Crystal record: AlGa2SbO7 (Cm)

AlGa2SbO7 was derived from Al3PO7 (R3m; itself a constructed crystal) by replacing 66.7% of the Al by Ga in an ordered pattern, then replacing P by Sb.

r2SCAN: meta-GGA DFT (our DFT code), gave the structure
HSE06: hybrid DFT (VASP), at the r2SCAN geometry
PBEsol: plane-wave DFT (our DFT code), relaxed for itself
SevenNet-0: machine-learned potential, relaxed for itself

Computing times, on virtual CPUs of a shared AMD EPYC server
Method | k-points | One run
r2SCAN (our DFT code) | 6×6×6 | 1.8 min on 1 CPU
PBEsol (our DFT code) | 6×6×6 | 57 s on 1 CPU
r2SCAN+D3(BJ) (our DFT code) | 6×6×6 | 56 s on 1 CPU
TASK (VASP) | 6×6×6 | not given
M06-SX (VASP) | 3×3×3 | not given
HSE06 (VASP) | 3×3×3 | not given
HSE06+BSE (VASP) | 6×6×6 | not given
SevenNet-0 | n/a | under 1 s on 1 CPU
One run is the wall time to compute the 11-atom cell from scratch, at fixed geometry with those k-points, plus any analysis of its bands, orbitals and charges, which differs between methods. The time of a method with +BSE in its name includes its semilocal bands and screening, but not the run whose gap it borrows.

Spin-orbit coupling is left out of the properties listed below, though the crystal holds Sb.

The crystal is monoclinic, Cm (No. 8), with a = 6.467 Å, b = 8.289 Å, c = 5.193 Å, β = 110.2°. Its sites are O 2a (0.847, 0, 0.844), 4b (0.165, 0.187, 0.970), 2a (0.972, 0, 0.370), 4b (0.105, 0.307, 0.405), 2a (0.398, 0, 0.777); Ga 4b (0.424, 0.315, 0.120); Al 2a (0.117, 0, 0.751); Sb 2a (0.566, 0, 0.557). Al has 5 O at 1.77 to 1.97 Å; Ga has 5 O at 1.85 to 2.04 Å; Sb has 4 O at 1.83 to 1.91 Å.

Property | r2SCAN | HSE06 | PBEsol | SevenNet-0
Band gap (eV) | 2.52 | 3.65 | 1.79 | n/a
Formation energy (eV/atom) | −1.995 | n/a | −1.845 | −1.832
Volume per atom (Å³) | 11.87 | n/a | 11.90 | 12.40
Mean static permittivity | 11.4 | n/a | n/a | n/a
Harmonic-mean electron mass (m_e) | 0.376 | n/a | 0.332 | n/a
Harmonic-mean hole mass (m_e) | 3.54 | n/a | 3.36 | n/a

In r2SCAN the gap is indirect; the valence edge is mainly O p. TASK in the program VASP disagrees on the harmonic-mean electron mass, giving 0.504 m_e. Excitons were added by the Bethe-Salpeter equation (HSE06+BSE, in VASP), on r2SCAN bands moved rigidly to the gap of HSE06. In tests, such excitons' binding energies lay 10 to 90% above those of published calculations. The ions are held still. In a polar crystal their screening weakens the real binding, at times severalfold if it is well under 1 eV. The equation's k-mesh and limited bands can put its refractive index 5% off, or 10% near the absorption edge. HSE06's gap is often 1 to 3 eV too narrow in a wide-gap crystal, and about 1 eV in a thin film, which puts the excitons too low by as much, and an index up to 15% too high. In HSE06+BSE, the lowest direct exciton's binding energy is 0.67 eV, the lowest bright exciton's energy is 3.11 eV and the mean refractive index at 589 nm is 2.00. The binding energy counts from the smallest direct gap, and that exciton is dark or weak.

At 0 K, r2SCAN finds no imaginary vibration at the zone centre, though PBEsol finds almost no stiffness against one strain.